Relaxed structures from a DFT study of Sn in place of Al at the 180° domain wall on (10-10) in wurtzite AlN

They can include metastable forms and reference structures, such as a clean host or a free molecule. Learned potentials proposed many of the starting structures, and made any amorphous part.

The defect with the wall at one place (Al107N108Sn, charge +1), relaxed in r2SCAN+rVV10:
216
Lattice="9.9454 0 0 0 9.3111 0 -0.0006 1.5534 24.2525" pbc="T T T"
N 2.707 2.242 0.94
N 7.679 2.242 0.944
N 2.707 5.346 0.943
N 7.678 5.346 0.948
N 2.707 8.45 0.94
N 7.679 8.449 0.944
Al 4.627 2.242 0.954
Al 9.599 2.241 0.957
Al 4.627 5.346 0.956
Al 9.597 5.346 0.964
Al 4.627 8.45 0.954
Al 9.599 8.45 0.957
N 0.238 0.69 1.815
Al 2.125 0.69 1.808
N 5.21 0.69 1.814
Al 7.097 0.69 1.809
N 0.238 3.792 1.817
Al 2.125 3.793 1.808
N 5.21 3.793 1.815
Al 7.096 3.793 1.811
N 0.238 6.899 1.817
Al 2.125 6.898 1.808
N 5.21 6.898 1.815
Al 7.096 6.898 1.811
N 2.718 0.69 3.602
Al 4.613 0.69 3.612
N 7.69 0.69 3.603
Al 9.586 0.69 3.612
N 2.718 3.793 3.602
Al 4.613 3.793 3.612
N 7.69 3.793 3.604
Al 9.586 3.793 3.614
N 2.718 6.898 3.602
Al 4.613 6.898 3.612
N 7.69 6.898 3.604
Al 9.586 6.898 3.614
N 0.232 2.242 4.497
Al 2.127 2.242 4.49
N 5.204 2.242 4.497
Al 7.1 2.242 4.491
N 0.231 5.346 4.496
Al 2.127 5.346 4.489
N 5.204 5.346 4.496
Al 7.1 5.346 4.49
Al 2.127 8.45 4.49
N 5.204 8.45 4.497
Al 7.1 8.45 4.491
N 0.232 8.45 4.496
N 2.725 2.242 6.285
Al 4.612 2.242 6.294
N 7.697 2.242 6.286
Al 9.584 2.242 6.293
N 2.725 5.346 6.284
Al 4.612 5.346 6.293
N 7.697 5.346 6.285
Al 9.584 5.346 6.292
Al 4.612 8.45 6.293
N 7.697 8.45 6.285
N 2.725 8.45 6.284
Al 9.584 8.45 6.292
Al 2.142 0.69 7.147
Al 7.113 0.69 7.148
Al 2.142 3.794 7.147
Al 7.113 3.794 7.147
Al 2.142 6.898 7.145
Al 7.112 6.898 7.146
N 0.222 0.69 7.155
N 5.193 0.69 7.157
N 0.222 3.794 7.154
N 5.193 3.794 7.157
N 0.223 6.898 7.152
N 5.193 6.898 7.156
Al 0.319 0.69 9.025
N 2.239 0.69 9.03
Al 5.292 0.69 9.03
N 7.211 0.69 9.029
Al 0.319 3.795 9.025
N 2.239 3.795 9.03
Al 5.292 3.795 9.029
N 7.211 3.795 9.029
Al 0.32 6.898 9.021
N 2.239 6.898 9.028
Al 5.292 6.898 9.027
N 7.21 6.898 9.026
Al 2.823 2.243 9.882
N 4.71 2.243 9.903
Al 7.794 2.243 9.881
N 9.681 2.242 9.896
Al 2.823 5.347 9.882
N 4.709 5.347 9.902
Al 7.794 5.348 9.88
N 9.681 5.349 9.894
Al 2.823 8.449 9.882
N 4.709 8.449 9.902
Al 7.794 8.448 9.88
N 9.681 8.447 9.894
Al 0.339 2.243 11.674
N 2.233 2.243 11.691
Al 5.312 2.243 11.687
N 7.207 2.243 11.69
N 2.233 5.348 11.691
Al 5.311 5.349 11.685
N 7.205 5.349 11.686
Al 0.34 5.354 11.672
Al 0.34 8.442 11.673
N 2.233 8.448 11.691
Al 5.311 8.447 11.685
N 7.205 8.447 11.686
Al 2.826 3.796 12.567
N 4.721 3.796 12.585
Al 7.793 3.8 12.564
N 9.693 3.802 12.562
Al 2.824 6.898 12.577
N 4.722 6.898 12.589
Al 7.793 6.898 12.573
N 9.694 6.898 12.586
Al 2.826 10 12.567
N 4.721 10.001 12.585
Al 7.793 9.997 12.564
N 9.693 9.994 12.562
Al 0.35 3.828 14.322
Al 0.349 9.969 14.322
N 2.242 3.791 14.381
Al 5.318 3.809 14.363
N 7.209 3.808 14.368
Al 0.341 6.898 14.367
N 2.236 6.898 14.382
Al 5.315 6.898 14.371
N 7.215 6.898 14.378
N 2.242 10.006 14.381
Al 5.318 9.988 14.363
N 7.209 9.989 14.368
N 9.652 2.243 15.142
Al 2.887 2.243 15.23
Al 7.743 2.243 15.233
N 4.767 2.243 15.271
Al 2.832 5.349 15.271
N 4.725 5.348 15.278
N 9.705 5.341 15.282
Al 7.799 5.35 15.269
Al 2.832 8.448 15.27
N 4.725 8.449 15.277
Al 7.799 8.447 15.269
N 9.704 8.455 15.281
Sn 0.332 2.243 17.07
N 2.381 2.243 17.069
Al 5.334 2.243 17.07
N 7.254 2.243 17.069
N 2.244 5.341 17.073
Al 0.351 5.392 17.068
Al 5.318 5.36 17.063
N 7.209 5.358 17.063
Al 0.351 8.405 17.068
Al 5.318 8.437 17.064
N 7.208 8.439 17.063
N 2.244 8.455 17.073
Al 2.888 3.829 17.991
N 4.766 3.8 17.973
Al 7.743 3.825 17.991
N 9.651 3.906 18.039
Al 2.832 6.898 17.977
N 4.724 6.898 17.971
Al 7.796 6.899 17.975
N 9.696 6.898 17.982
N 9.651 9.891 18.039
Al 2.888 9.968 17.991
N 4.767 9.997 17.973
Al 7.742 9.972 17.991
Al 0.346 3.82 19.827
N 2.241 3.796 19.756
Al 5.315 3.797 19.788
N 7.207 3.798 19.779
Al 0.338 6.899 19.784
N 2.236 6.899 19.762
Al 5.311 6.899 19.771
N 7.211 6.899 19.762
Al 0.346 9.977 19.827
N 2.241 10.001 19.756
Al 5.315 10 19.788
N 7.207 10 19.779
Al 2.831 2.243 20.664
N 4.721 2.243 20.66
Al 7.8 2.243 20.669
N 9.7 2.243 20.657
N 4.721 5.349 20.662
Al 2.83 5.353 20.668
Al 7.797 5.353 20.674
N 9.692 5.359 20.683
Al 2.83 8.445 20.668
N 4.721 8.448 20.662
Al 7.797 8.444 20.674
N 9.692 8.438 20.683
N 2.224 2.243 22.444
N 7.199 2.243 22.45
N 2.224 5.347 22.449
N 2.224 8.45 22.449
Al 0.338 2.243 22.478
Al 5.311 2.243 22.471
Al 5.309 5.348 22.471
N 7.196 5.349 22.454
Al 0.338 5.352 22.486
Al 0.338 8.445 22.486
Al 5.309 8.449 22.471
N 7.196 8.449 22.454
Al 2.808 3.795 23.324
N 4.726 3.795 23.321
Al 7.778 3.796 23.327
N 9.698 3.795 23.325
Al 2.808 6.899 23.326
N 4.725 6.899 23.324
Al 7.778 6.899 23.332
N 9.698 6.899 23.337
Al 2.808 10.003 23.324
N 4.726 10.003 23.321
Al 7.778 10.002 23.327
N 9.698 10.003 23.325

The defect with the wall at one place (Al107N108Sn, charge +1), relaxed in r2SCAN+rVV10:
216
Lattice="9.9454 0 0 0 9.3111 0 -0.0006 1.5534 24.2525" pbc="T T T"
N 2.73 2.241 0.935
Al 4.648 2.241 0.936
N 7.701 2.241 0.936
Al 9.62 2.241 0.929
N 2.729 5.345 0.938
Al 4.648 5.345 0.938
N 7.701 5.345 0.938
Al 9.621 5.344 0.933
N 2.729 8.449 0.937
Al 4.648 8.449 0.937
N 7.702 8.449 0.938
Al 9.621 8.449 0.933
N 0.259 0.692 1.802
Al 2.147 0.691 1.788
N 5.231 0.69 1.81
Al 7.117 0.69 1.79
N 0.259 3.79 1.802
Al 2.146 3.791 1.788
N 5.231 3.792 1.81
Al 7.117 3.792 1.79
N 0.259 6.897 1.804
Al 2.146 6.897 1.789
N 5.23 6.897 1.811
Al 7.117 6.897 1.79
N 2.735 0.693 3.594
Al 4.629 0.692 3.593
N 7.707 0.691 3.599
Al 9.6 0.697 3.581
N 2.735 3.79 3.594
Al 4.629 3.79 3.593
N 7.707 3.791 3.599
Al 9.601 3.785 3.581
N 2.733 6.897 3.599
Al 4.628 6.897 3.595
N 7.707 6.897 3.599
Al 9.601 6.897 3.582
N 0.246 2.241 4.494
Al 2.147 2.241 4.482
N 5.219 2.241 4.497
Al 7.116 2.241 4.486
N 0.247 5.338 4.47
Al 2.147 5.34 4.472
N 5.219 5.344 4.493
Al 7.114 5.343 4.475
N 5.219 8.45 4.493
N 0.247 8.456 4.471
Al 2.147 8.454 4.472
Al 7.114 8.451 4.476
Al 9.591 5.312 6.23
Al 9.59 8.482 6.23
N 2.725 2.241 6.286
Al 4.625 2.241 6.279
N 7.704 2.241 6.291
Al 9.599 2.241 6.275
N 2.732 5.332 6.276
Al 4.622 5.331 6.271
N 7.698 5.349 6.289
N 7.698 8.445 6.29
N 2.731 8.462 6.276
Al 4.622 8.463 6.271
N 0.288 6.897 7.05
Al 2.197 6.897 7.142
Al 7.053 6.897 7.138
N 0.236 0.684 7.19
Al 2.141 0.693 7.178
N 5.215 0.691 7.186
Al 7.108 0.692 7.179
N 0.236 3.798 7.19
Al 2.141 3.79 7.178
N 5.215 3.792 7.186
Al 7.108 3.791 7.179
N 5.173 6.897 7.179
N 2.731 0.701 8.972
Al 4.622 0.703 8.972
N 7.696 0.684 8.981
Al 9.589 0.735 8.976
Al 9.589 3.748 8.976
N 2.732 3.782 8.972
Al 4.622 3.78 8.972
N 7.696 3.798 8.981
N 2.686 6.897 8.977
Al 4.606 6.897 8.979
N 7.559 6.897 8.977
Sn 9.607 6.897 8.977
N 0.244 2.241 9.89
Al 2.144 2.242 9.883
N 5.216 2.241 9.879
Al 7.107 2.241 9.886
N 0.289 5.234 9.948
Al 2.197 5.315 9.899
N 5.173 5.34 9.882
Al 7.052 5.311 9.9
Al 2.197 8.479 9.899
N 5.173 8.454 9.881
Al 7.052 8.483 9.9
N 0.288 8.56 9.947
N 2.729 2.242 11.671
Al 4.629 2.242 11.68
N 7.704 2.241 11.67
Al 9.601 2.242 11.693
N 2.732 5.343 11.688
Al 4.624 5.343 11.696
N 7.699 5.344 11.664
Al 9.593 5.32 11.735
N 2.732 8.452 11.687
Al 4.624 8.452 11.696
N 7.699 8.45 11.664
Al 9.593 8.474 11.735
N 0.247 3.781 12.591
Al 2.143 3.787 12.583
N 5.218 3.791 12.57
Al 7.11 3.788 12.576
N 0.239 6.897 12.565
Al 2.14 6.897 12.577
N 5.218 6.897 12.569
Al 7.109 6.897 12.572
N 0.247 10.013 12.591
Al 2.143 10.008 12.583
N 5.218 10.003 12.57
Al 7.109 10.007 12.576
N 2.744 3.792 14.363
Al 4.631 3.792 14.38
N 7.715 3.794 14.357
Al 9.602 3.788 14.395
N 2.74 6.898 14.358
Al 4.629 6.898 14.379
N 7.715 6.898 14.353
Al 9.602 6.897 14.386
N 2.744 10.003 14.363
Al 4.631 10.003 14.38
N 7.715 10.001 14.357
Al 9.602 10.007 14.395
N 0.242 2.242 15.245
Al 2.162 2.242 15.241
N 5.215 2.242 15.232
Al 7.131 2.242 15.235
N 0.241 5.346 15.233
Al 2.162 5.345 15.235
N 5.213 5.346 15.23
Al 7.131 5.346 15.232
N 0.241 8.449 15.233
N 5.213 8.449 15.23
Al 7.131 8.449 15.232
Al 2.162 8.45 15.235
Al 0.343 2.242 17.125
N 2.262 2.242 17.109
Al 5.313 2.242 17.117
N 7.233 2.242 17.104
Al 0.341 5.346 17.118
N 2.26 5.346 17.105
Al 5.313 5.346 17.115
N 7.233 5.346 17.101
Al 0.341 8.449 17.118
N 2.26 8.45 17.105
Al 5.313 8.45 17.115
N 7.233 8.449 17.101
Al 2.843 3.795 17.971
N 4.73 3.795 17.976
Al 7.815 3.795 17.969
N 9.701 3.795 17.978
Al 2.842 6.898 17.97
N 4.729 6.898 17.975
Al 7.814 6.898 17.968
N 9.701 6.898 17.976
Al 2.843 10.001 17.971
N 4.73 10.001 17.976
Al 7.815 10.001 17.969
N 9.701 10 17.978
Al 0.354 3.795 19.774
N 2.249 3.795 19.765
Al 5.327 3.795 19.773
N 7.222 3.795 19.763
Al 0.354 6.898 19.773
N 2.249 6.898 19.764
Al 5.326 6.898 19.773
N 7.222 6.898 19.762
Al 0.354 10.001 19.774
N 2.249 10.001 19.765
Al 5.327 10.001 19.773
N 7.222 10.001 19.763
Al 7.812 2.242 20.65
Al 2.84 2.242 20.651
N 4.736 2.242 20.657
N 9.708 2.242 20.657
Al 2.84 5.347 20.651
N 4.736 5.347 20.657
Al 7.812 5.347 20.65
N 9.708 5.347 20.657
Al 2.84 8.45 20.652
N 4.736 8.45 20.658
Al 7.812 8.45 20.651
N 9.708 8.449 20.658
N 2.242 2.242 22.445
N 7.214 2.242 22.445
N 2.242 5.347 22.446
N 7.214 5.347 22.445
N 2.242 8.45 22.446
N 7.215 8.45 22.446
Al 0.355 2.242 22.453
Al 5.328 2.242 22.454
Al 0.355 5.347 22.453
Al 5.328 5.347 22.454
Al 0.355 8.45 22.454
Al 5.328 8.45 22.455
Al 2.827 3.795 23.306
N 4.747 3.794 23.316
Al 7.797 3.794 23.306
N 9.717 3.794 23.312
Al 2.826 6.898 23.308
N 4.746 6.898 23.318
Al 7.798 6.898 23.308
N 9.718 6.898 23.316
Al 2.827 10.002 23.308
N 4.746 10.002 23.318
Al 7.798 10.002 23.308
N 9.718 10.002 23.315

The defect with the wall at one place (Al107N108Sn, charge +1), relaxed in r2SCAN+rVV10:
216
Lattice="9.9454 0 0 0 9.3111 0 -0.0006 1.5534 24.2525" pbc="T T T"
N 2.712 2.242 0.937
Al 4.631 2.242 0.94
N 7.685 2.242 0.937
Al 9.604 2.242 0.939
N 2.712 5.346 0.937
Al 4.632 5.346 0.94
N 7.684 5.346 0.937
Al 9.604 5.346 0.939
N 2.712 8.45 0.938
Al 4.632 8.45 0.941
N 7.685 8.45 0.938
Al 9.604 8.45 0.94
N 0.243 0.691 1.807
Al 2.13 0.691 1.794
N 5.215 0.691 1.809
Al 7.102 0.69 1.794
N 0.243 3.794 1.804
Al 2.13 3.794 1.792
N 5.215 3.794 1.807
Al 7.102 3.794 1.792
N 0.243 6.897 1.807
Al 2.13 6.898 1.794
N 5.215 6.898 1.809
Al 7.102 6.898 1.794
N 2.722 0.691 3.597
Al 4.618 0.691 3.598
N 7.695 0.691 3.597
Al 9.59 0.692 3.595
N 2.723 3.794 3.595
Al 4.618 3.794 3.596
N 7.694 3.794 3.594
Al 9.59 3.794 3.591
N 2.722 6.897 3.597
Al 4.618 6.897 3.598
N 7.695 6.898 3.597
Al 9.59 6.897 3.595
N 0.236 2.245 4.485
Al 2.132 2.244 4.475
N 5.208 2.243 4.491
Al 7.103 2.244 4.474
N 0.236 5.343 4.485
Al 2.132 5.344 4.475
N 5.208 5.345 4.491
Al 7.103 5.345 4.474
N 0.236 8.45 4.486
Al 2.131 8.45 4.473
N 5.209 8.45 4.491
Al 7.104 8.45 4.475
N 2.729 2.246 6.279
Al 4.616 2.246 6.28
N 7.7 2.244 6.277
Al 9.586 2.249 6.269
N 2.729 5.342 6.279
Al 4.616 5.343 6.28
N 7.7 5.344 6.277
Al 9.586 5.34 6.269
N 2.731 8.45 6.277
Al 4.618 8.45 6.279
N 7.701 8.45 6.282
Al 9.588 8.45 6.272
N 0.232 0.697 7.129
Al 2.153 0.692 7.127
Al 7.112 0.695 7.13
Al 2.144 3.794 7.141
Al 7.117 3.794 7.139
N 0.232 6.891 7.129
Al 2.153 6.897 7.127
Al 7.112 6.894 7.13
N 5.192 0.692 7.151
N 0.221 3.794 7.155
N 5.197 3.794 7.156
N 5.192 6.897 7.151
Al 0.323 0.724 8.977
N 2.239 0.687 9.027
Al 5.299 0.705 9.018
N 7.21 0.705 9.019
Al 0.318 3.795 9.022
N 2.235 3.795 9.032
Al 5.296 3.795 9.025
N 7.218 3.795 9.027
Al 0.323 6.865 8.977
N 2.239 6.902 9.027
Al 5.299 6.884 9.018
N 7.21 6.884 9.019
N 9.636 8.45 9.769
Al 2.878 8.45 9.842
Al 2.825 2.245 9.886
N 4.71 2.244 9.904
Al 7.793 2.247 9.889
N 9.688 2.239 9.911
Al 2.825 5.345 9.886
N 4.71 5.345 9.904
Al 7.793 5.342 9.889
N 9.688 5.351 9.911
N 4.75 8.45 9.896
Al 7.74 8.45 9.852
N 2.238 2.238 11.696
Al 0.348 2.288 11.697
Al 5.314 2.256 11.692
N 7.201 2.254 11.688
Al 0.348 5.301 11.697
Al 5.313 5.333 11.692
N 7.201 5.335 11.688
N 2.238 5.352 11.696
Sn 0.33 8.45 11.698
N 2.376 8.45 11.691
Al 5.329 8.45 11.698
N 7.247 8.45 11.694
Al 2.825 3.795 12.6
N 4.718 3.795 12.595
Al 7.789 3.795 12.598
N 9.69 3.795 12.606
Al 2.881 6.864 12.614
N 4.76 6.894 12.597
Al 7.735 6.868 12.614
Al 2.881 10.036 12.614
N 4.761 10.007 12.597
Al 7.735 10.032 12.614
N 9.645 6.787 12.663
N 9.645 10.113 12.663
Al 0.336 3.795 14.407
N 2.232 3.795 14.385
Al 5.309 3.795 14.394
N 7.208 3.795 14.387
Al 0.345 6.874 14.45
N 2.238 6.897 14.38
Al 5.313 6.896 14.41
N 7.203 6.896 14.403
Al 0.345 10.027 14.45
N 2.238 10.004 14.379
Al 5.313 10.005 14.41
N 7.204 10.005 14.403
Al 2.825 2.249 15.297
N 4.718 2.245 15.285
Al 7.791 2.249 15.303
N 9.69 2.255 15.306
Al 2.825 5.341 15.297
N 4.718 5.345 15.285
Al 7.791 5.341 15.303
N 9.69 5.335 15.307
Al 2.826 8.451 15.293
N 4.719 8.451 15.284
Al 7.794 8.451 15.298
N 9.698 8.451 15.281
Al 0.335 2.249 17.102
N 2.231 2.244 17.077
Al 5.306 2.245 17.088
N 7.202 2.245 17.082
Al 0.334 5.341 17.103
N 2.231 5.347 17.077
Al 5.306 5.346 17.088
N 7.202 5.345 17.082
Al 0.334 8.451 17.094
N 2.231 8.451 17.072
Al 5.308 8.451 17.087
N 7.206 8.451 17.078
Al 2.821 3.795 17.982
N 4.716 3.795 17.973
Al 7.791 3.795 17.986
N 9.688 3.795 17.985
Al 2.821 6.899 17.979
N 4.717 6.899 17.97
Al 7.792 6.898 17.981
N 9.69 6.899 17.973
Al 2.821 10.002 17.979
N 4.717 10.002 17.97
Al 7.792 10.003 17.981
N 9.69 10.002 17.973
Al 0.332 3.795 19.78
N 2.23 3.795 19.765
Al 5.304 3.795 19.773
N 7.201 3.795 19.768
Al 0.332 6.9 19.774
N 2.23 6.899 19.762
Al 5.304 6.899 19.771
N 7.202 6.899 19.764
Al 0.332 10.002 19.774
N 2.23 10.003 19.762
Al 5.304 10.003 19.771
N 7.202 10.003 19.764
Al 2.822 2.243 20.657
N 4.716 2.243 20.657
Al 7.794 2.243 20.659
N 9.689 2.242 20.66
Al 2.822 5.348 20.657
N 4.716 5.348 20.657
Al 7.794 5.348 20.659
N 9.689 5.349 20.66
Al 2.822 8.451 20.657
N 4.717 8.451 20.656
Al 7.794 8.451 20.657
N 9.689 8.451 20.658
N 2.223 2.243 22.446
N 7.196 2.243 22.447
N 2.223 5.348 22.446
N 7.196 5.348 22.447
N 2.224 8.451 22.445
N 7.196 8.451 22.446
Al 0.336 2.243 22.459
Al 5.309 2.243 22.458
Al 0.336 5.348 22.459
Al 5.309 5.348 22.458
Al 0.336 8.451 22.458
Al 5.309 8.451 22.457
Al 2.808 3.795 23.312
N 4.727 3.795 23.316
Al 7.78 3.795 23.312
N 9.699 3.795 23.316
Al 2.808 6.899 23.312
N 4.727 6.899 23.316
Al 7.78 6.9 23.313
N 9.699 6.9 23.316
Al 2.808 10.003 23.313
N 4.727 10.003 23.317
Al 7.78 10.003 23.313
N 9.7 10.002 23.317

The defect with the wall at one place (Al107N108Sn, charge +1), relaxed in r2SCAN+rVV10:
216
Lattice="9.9454 0 0 0 9.3111 0 -0.0006 1.5534 24.2525" pbc="T T T"
N 2.715 2.242 0.936
Al 4.635 2.242 0.94
N 7.688 2.242 0.938
Al 9.607 2.242 0.938
N 2.715 5.346 0.937
Al 4.635 5.346 0.94
N 7.688 5.346 0.939
Al 9.607 5.346 0.939
N 2.715 8.449 0.938
Al 4.635 8.449 0.94
N 7.688 8.449 0.939
Al 9.607 8.449 0.94
N 0.247 0.69 1.806
Al 2.134 0.69 1.794
N 5.22 0.69 1.808
Al 7.106 0.69 1.796
N 0.247 3.794 1.803
Al 2.134 3.794 1.792
N 5.22 3.794 1.807
Al 7.106 3.794 1.795
N 0.247 6.897 1.806
Al 2.134 6.897 1.794
N 5.22 6.897 1.809
Al 7.106 6.897 1.796
N 2.728 0.691 3.596
Al 4.623 0.691 3.597
N 7.701 0.691 3.598
Al 9.596 0.691 3.593
N 2.729 3.794 3.593
Al 4.623 3.794 3.595
N 7.7 3.794 3.596
Al 9.595 3.794 3.588
N 2.729 6.897 3.596
Al 4.623 6.897 3.597
N 7.701 6.897 3.598
Al 9.596 6.897 3.593
N 0.244 2.245 4.483
Al 2.142 2.244 4.477
N 5.215 2.243 4.491
Al 7.112 2.243 4.481
N 0.244 5.343 4.483
Al 2.142 5.344 4.477
N 5.216 5.346 4.491
Al 7.113 5.345 4.481
N 0.244 8.45 4.484
Al 2.142 8.45 4.478
N 5.216 8.45 4.491
Al 7.114 8.45 4.481
N 2.732 2.247 6.278
Al 4.629 2.245 6.276
N 7.702 2.244 6.283
Al 9.599 2.251 6.262
N 2.732 5.342 6.278
Al 4.629 5.344 6.276
N 7.703 5.344 6.283
Al 9.599 5.337 6.262
N 2.73 8.45 6.281
Al 4.629 8.45 6.276
N 7.705 8.45 6.284
Al 9.602 8.45 6.264
Al 2.143 0.697 7.149
Al 2.143 6.892 7.149
N 0.247 0.699 7.154
N 5.218 0.69 7.177
Al 7.109 0.692 7.158
N 0.242 3.794 7.18
Al 2.139 3.794 7.162
N 5.215 3.794 7.181
Al 7.109 3.794 7.166
N 0.247 6.889 7.154
N 5.218 6.898 7.177
Al 7.109 6.897 7.158
Al 9.587 0.728 8.917
Al 9.587 6.861 8.917
N 2.749 0.703 8.952
Al 4.636 0.699 8.965
N 7.707 0.693 8.969
N 2.73 3.794 8.969
Al 4.619 3.794 8.968
N 7.709 3.794 8.971
Al 9.594 3.794 8.969
N 2.749 6.885 8.952
Al 4.636 6.889 8.965
N 7.707 6.896 8.969
N 0.277 8.45 9.698
N 0.231 2.237 9.849
Al 2.159 2.242 9.83
N 5.198 2.246 9.844
Al 7.116 2.248 9.835
Al 2.159 5.347 9.83
N 5.198 5.343 9.844
Al 7.116 5.341 9.835
N 0.231 5.352 9.849
Al 2.223 8.45 9.779
Al 7.116 8.45 9.82
N 5.203 8.45 9.852
N 2.244 2.239 11.718
Al 0.332 2.291 11.721
Al 5.29 2.255 11.718
N 7.201 2.257 11.717
Al 0.332 5.298 11.721
N 2.244 5.35 11.718
Al 5.29 5.334 11.718
N 7.201 5.333 11.717
Sn 0.229 8.45 11.72
N 2.326 8.45 11.686
Al 5.312 8.45 11.724
N 7.275 8.45 11.72
Al 2.823 3.795 12.595
N 4.704 3.795 12.599
Al 7.786 3.795 12.596
N 9.677 3.795 12.611
Al 2.86 6.878 12.596
N 4.739 6.898 12.598
Al 7.726 6.857 12.622
Al 2.86 10.022 12.596
N 4.739 10.002 12.598
Al 7.726 10.043 12.622
N 9.624 0.819 12.677
N 9.624 6.771 12.677
Al 0.33 3.795 14.413
N 2.224 3.795 14.384
Al 5.304 3.795 14.399
N 7.2 3.795 14.389
N 2.229 6.899 14.376
Al 5.299 6.896 14.415
N 7.189 6.895 14.409
N 2.229 10.002 14.376
Al 5.299 10.004 14.415
N 7.189 10.005 14.409
Al 0.341 6.872 14.459
Al 0.341 10.029 14.459
Al 2.816 2.248 15.293
N 4.709 2.246 15.286
Al 7.782 2.25 15.305
N 9.681 2.256 15.31
Al 2.816 5.341 15.293
N 4.71 5.344 15.286
Al 7.782 5.34 15.305
N 9.681 5.334 15.31
Al 2.815 8.45 15.291
N 4.708 8.45 15.286
Al 7.782 8.45 15.299
N 9.687 8.45 15.28
Al 0.329 2.249 17.105
N 2.225 2.243 17.075
Al 5.299 2.244 17.089
N 7.195 2.245 17.084
Al 0.329 5.341 17.105
N 2.225 5.347 17.075
Al 5.299 5.345 17.089
N 7.195 5.345 17.085
Al 0.327 8.45 17.095
N 2.223 8.45 17.072
Al 5.301 8.45 17.089
N 7.199 8.45 17.08
Al 2.816 3.795 17.98
N 4.711 3.795 17.974
Al 7.785 3.795 17.988
N 9.683 3.795 17.986
Al 2.815 6.899 17.978
N 4.711 6.899 17.971
Al 7.786 6.898 17.983
N 9.684 6.899 17.974
Al 2.815 10.002 17.978
N 4.711 10.002 17.971
Al 7.786 10.003 17.982
N 9.684 10.002 17.974
Al 0.329 3.795 19.781
N 2.227 3.795 19.764
Al 5.3 3.795 19.773
N 7.198 3.795 19.77
Al 0.328 6.899 19.774
N 2.226 6.899 19.762
Al 5.301 6.899 19.771
N 7.199 6.899 19.766
Al 0.328 10.002 19.774
N 2.226 10.002 19.762
Al 5.301 10.002 19.771
N 7.199 10.002 19.766
Al 2.82 2.243 20.657
N 4.714 2.243 20.657
Al 7.792 2.243 20.66
N 9.687 2.242 20.66
Al 2.82 5.348 20.657
N 4.714 5.348 20.657
Al 7.792 5.347 20.66
N 9.687 5.348 20.66
Al 2.82 8.451 20.656
N 4.714 8.451 20.657
Al 7.792 8.451 20.659
N 9.686 8.451 20.658
N 2.223 2.243 22.446
N 7.195 2.243 22.448
N 2.223 5.347 22.446
N 7.195 5.347 22.448
N 2.223 8.451 22.445
N 7.196 8.451 22.447
Al 0.336 2.242 22.459
Al 5.309 2.243 22.458
Al 0.336 5.348 22.459
Al 5.309 5.347 22.457
Al 0.336 8.451 22.458
Al 5.309 8.451 22.457
Al 2.809 3.795 23.312
N 4.728 3.795 23.316
Al 7.78 3.795 23.314
N 9.7 3.795 23.316
Al 2.809 6.899 23.312
N 4.728 6.899 23.316
Al 7.78 6.899 23.314
N 9.7 6.9 23.316
Al 2.809 10.002 23.313
N 4.728 10.002 23.317
Al 7.78 10.002 23.314
N 9.7 10.002 23.317
